Relaxed structures: Sb2Te2Se on HfNBr

In the stack, the two sheets are strained by up to about 3% to share a cell.

The stack (Br8Hf8N8Sb6Se3Te6), relaxed in r2SCAN+rVV10:
39
Lattice="7.2289 0 0 -3.6144 6.2604 0 0 0 31.2424" pbc="T T F"
Br 1.807 1.043 7.004
Br 5.422 1.043 7.004
Br 0 4.174 7.004
Br 3.614 4.174 7.004
Hf 0 0 8.974
Hf 3.614 0 8.974
Hf -1.807 3.13 8.974
Hf 1.807 3.13 8.974
N 0 2.087 9.402
N 3.615 2.087 9.402
N -1.807 5.217 9.402
N 1.807 5.217 9.402
N 0 0 11.124
N 3.614 0 11.124
N -1.806 3.13 11.124
N 1.807 3.131 11.124
Hf 0 2.087 11.552
Hf 3.615 2.087 11.551
Hf -1.807 5.217 11.551
Hf 1.807 5.217 11.551
Br 1.803 1.047 13.522
Br 5.42 1.04 13.526
Br 0.001 4.174 13.53
Br 3.62 4.173 13.517
Te 2.723 0.166 17.184
Te -0.893 2.259 17.182
Te 2.713 4.345 17.188
Sb 0.309 0.17 18.924
Sb 3.925 2.256 18.925
Sb 0.31 4.344 18.922
Se 5.128 0.172 20.716
Se 1.515 2.256 20.716
Se -2.101 4.344 20.717
Sb 2.719 0.17 22.509
Sb -0.895 2.257 22.509
Sb 2.72 4.343 22.509
Te 0.31 0.17 24.246
Te 3.924 2.257 24.245
Te 0.31 4.343 24.246
